Relaxed surfaces of ZrZn3 (P63/mmc)

Miller indices refer to the conventional cell with roughly a = 5.8 Å, c = 4.3 Å. A slab's termination, or an adsorbate's site, needn't be the most stable one. Unless it was free, the lattice is the bulk crystal's, which may come from another functional.

A (0001) slab (12 Zn and 4 Zr atoms), relaxed in RPBE:
16
Lattice="5.9486 0 0 -2.9743 5.1516 0 0 0 21.6475" pbc="T T F"
Zn 1.36 0.785 7.427
Zn 4.588 0.785 7.427
Zn 2.974 3.581 7.427
Zr 0 3.434 7.65
Zr 2.974 1.717 9.589
Zn 0 1.633 9.765
Zn -1.56 4.335 9.765
Zn 1.56 4.335 9.765
Zn 1.414 0.816 11.883
Zn 4.535 0.816 11.883
Zn 2.974 3.519 11.883
Zr 0 3.434 12.059
Zr 2.974 1.717 13.998
Zn 0 1.571 14.22
Zn -1.614 4.366 14.22
Zn 1.614 4.366 14.22

A (0001) slab with H added as an adsorbate (1 H, 36 Zn and 12 Zr atoms), relaxed in RPBE with the first 24 atoms held:
49
Lattice="0 10.3033 0 -8.9229 5.1516 0 0 0 21.6475" pbc="T T F"
Zn -1.36 0.785 6.177
Zn -2.974 3.581 6.177
Zn -7.562 5.937 6.177
Zn -4.335 5.937 6.177
Zn -1.614 5.937 6.177
Zn -5.949 8.732 6.177
Zn 0 8.732 6.177
Zn -7.309 11.089 6.177
Zn -4.588 11.089 6.177
Zr -5.949 3.434 6.4
Zr 0 3.434 6.4
Zr -2.974 8.586 6.4
Zr -2.974 1.717 8.339
Zr -5.949 6.869 8.339
Zr 0 6.869 8.339
Zn 0 1.633 8.515
Zn -7.509 4.335 8.515
Zn -4.388 4.335 8.515
Zn -1.56 4.335 8.515
Zn -2.974 6.784 8.515
Zn -7.363 9.487 8.515
Zn -4.535 9.487 8.515
Zn -1.414 9.487 8.515
Zn -5.949 11.936 8.515
Zn -2.97 3.52 10.634
Zn -7.509 5.969 10.64
Zn -1.559 5.964 10.634
Zn -5.949 8.67 10.64
Zn -7.37 11.136 10.646
Zn -4.53 11.12 10.648
Zn -1.432 11.118 10.646
Zn -8.921 13.818 10.648
Zn -4.393 5.971 10.666
Zr -5.935 3.444 10.829
Zr -0.011 3.441 10.812
Zr -2.976 8.569 10.829
Zr -2.983 1.763 12.756
Zr -5.954 6.872 12.764
Zr -0.044 6.854 12.756
Zn -0.012 1.564 12.955
Zn -1.674 4.401 12.953
Zn -7.309 9.532 12.955
Zn -4.571 9.544 12.984
Zn -1.376 9.536 12.996
Zn -5.972 11.879 12.996
Zn -7.577 14.641 12.984
Zn -4.434 4.308 13.108
Zn -2.974 6.838 13.108
H -4.543 6.057 13.965

A (0001) slab with H added as an adsorbate (1 H, 36 Zn and 12 Zr atoms), relaxed in RPBE with the first 24 atoms held:
49
Lattice="0 10.3033 0 -8.9229 5.1516 0 0 0 21.6475" pbc="T T F"
Zn -1.36 0.785 6.177
Zn -2.974 3.581 6.177
Zn -7.562 5.937 6.177
Zn -4.335 5.937 6.177
Zn -1.614 5.937 6.177
Zn -5.949 8.732 6.177
Zn 0 8.732 6.177
Zn -7.309 11.089 6.177
Zn -4.588 11.089 6.177
Zr -5.949 3.434 6.4
Zr 0 3.434 6.4
Zr -2.974 8.586 6.4
Zr -2.974 1.717 8.339
Zr -5.949 6.869 8.339
Zr 0 6.869 8.339
Zn 0 1.633 8.515
Zn -7.509 4.335 8.515
Zn -4.388 4.335 8.515
Zn -1.56 4.335 8.515
Zn -2.974 6.784 8.515
Zn -7.363 9.487 8.515
Zn -4.535 9.487 8.515
Zn -1.414 9.487 8.515
Zn -5.949 11.936 8.515
Zn -2.956 3.491 10.642
Zn -7.588 5.973 10.597
Zn -4.309 5.973 10.597
Zn -0.018 8.642 10.642
Zn -7.332 11.148 10.635
Zn -4.565 11.148 10.635
Zn -1.419 0.821 10.655
Zn -1.555 5.972 10.655
Zn -5.949 8.648 10.658
Zr -8.906 8.618 10.782
Zr -2.991 8.618 10.782
Zr -5.949 3.551 11.029
Zr -5.949 6.676 12.669
Zr -8.885 11.974 12.757
Zr -3.012 11.974 12.757
H -5.949 4.631 12.853
Zn -0.037 1.642 13.004
Zn -3.989 4.394 13.022
Zn -2.937 6.793 13.004
Zn -7.307 9.4 13.021
Zn -4.59 9.4 13.021
Zn -5.949 11.72 12.974
Zn -7.908 14.697 13.022
Zn -1.445 4.275 13.065
Zn -1.529 9.427 13.065
